Relaxed crystal structures

Cd2SeS (Pmc21), relaxed in r2SCAN:
{"group": "Pmc2_1", "cell": {"a": 4.252, "b": 7.363, "c": 6.921}, "sites": [["Cd", "2a", 0, 0.3417, 0.003], ["Cd", "2b", 0.5, 0.8249, 0.986], ["S", "2a", 0, 0.3352, 0.3717], ["Se", "2b", 0.5, 0.8316, 0.3702]]}

CdSe (Fm-3m), relaxed in r2SCAN:
{"group": "Fm-3m", "cell": {"a": 5.686}, "sites": [["Cd", "4a", 0, 0, 0], ["Se", "4b", 0.5, 0.5, 0.5]]}

Li2Cd2Se3 (P42/nmc), relaxed in r2SCAN:
{"group": "P4_2/nmc", "origin": 1, "cell": {"a": 4.301, "c": 18.355}, "sites": [["Se", "2a", 0, 0, 0], ["Cd", "4d", 0, 0.5, 0.0841], ["Se", "4c", 0, 0, 0.3279], ["Li", "4d", 0, 0.5, 0.2605]]}

Li6Cd5Se6S2 (P-4m2), relaxed in r2SCAN:
{"group": "P-4m2", "cell": {"a": 4.208, "c": 24.588}, "sites": [["Cd", "1a", 0, 0, 0], ["Se", "2g", 0, 0.5, 0.065], ["Cd", "2f", 0.5, 0.5, 0.13], ["Se", "2g", 0, 0.5, 0.8051], ["Cd", "2e", 0, 0, 0.2597], ["Se", "2g", 0, 0.5, 0.3271], ["Li", "2e", 0, 0, 0.3887], ["Li", "2f", 0.5, 0.5, 0.3832], ["S", "2g", 0, 0.5, 0.5568], ["Li", "1d", 0, 0, 0.5], ["Li", "1c", 0.5, 0.5, 0.5]]}

Li4Cd5Se4S3 (I-4m2), no spin, relaxed in r2SCAN:
{"group": "I-4m2", "cell": {"a": 4.186, "c": 42.782}, "sites": [["Cd", "2a", 0, 0, 0], ["Se", "4f", 0, 0.5, 0.0376], ["Cd", "4e", 0, 0, 0.4248], ["Se", "4f", 0, 0.5, 0.8873], ["Cd", "4e", 0, 0, 0.1501], ["S", "4f", 0, 0.5, 0.1862], ["Li", "4e", 0, 0, 0.2206], ["Li", "4e", 0, 0, 0.2863], ["S", "2d", 0, 0.5, 0.75]]}

Cd5Zn3Se4S4 (P-4), relaxed in r2SCAN:
{"group": "P-4", "cell": {"a": 5.844, "c": 11.56}, "sites": [["Cd", "1a", 0, 0, 0], ["Cd", "1b", 0, 0, 0.5], ["Cd", "1c", 0.5, 0.5, 0], ["Zn", "1d", 0.5, 0.5, 0.5], ["Zn", "2g", 0, 0.5, 0.2424], ["Cd", "2g", 0, 0.5, 0.7554], ["S", "4h", 0.234, 0.264, 0.1281], ["Se", "4h", 0.2486, 0.7226, 0.3718]]}

Li4Cd6Se5S3 (P-4m2), relaxed in r2SCAN:
{"group": "P-4m2", "cell": {"a": 4.202, "c": 24.504}, "sites": [["Se", "1a", 0, 0, 0], ["Cd", "2g", 0, 0.5, 0.0653], ["Se", "2f", 0.5, 0.5, 0.1306], ["Cd", "2g", 0, 0.5, 0.8041], ["Se", "2e", 0, 0, 0.2611], ["Cd", "2g", 0, 0.5, 0.326], ["S", "2f", 0.5, 0.5, 0.3889], ["Li", "2g", 0, 0.5, 0.4489], ["Li", "2g", 0, 0.5, 0.5635], ["S", "1d", 0, 0, 0.5]]}

CdSeS (P213), relaxed in r2SCAN:
{"group": "P2_13", "cell": {"a": 6.515}, "sites": [["Cd", "4a", -0.0108, -0.0108, -0.0108], ["S", "4a", 0.4037, 0.4037, 0.4037], ["Se", "4a", 0.6017, 0.6017, 0.6017]]}

Li2Cd2Se3 (P-4m2), no spin, relaxed in r2SCAN:
{"group": "P-4m2", "cell": {"a": 4.287, "c": 18.433}, "sites": [["Se", "1a", 0, 0, 0], ["Cd", "2g", 0, 0.5, 0.0845], ["Se", "2f", 0.5, 0.5, 0.169], ["Cd", "2g", 0, 0.5, 0.7468], ["Se", "2e", 0, 0, 0.3415], ["Li", "2g", 0, 0.5, 0.575], ["Li", "2g", 0, 0.5, 0.4131], ["Se", "1c", 0.5, 0.5, 0.5]]}
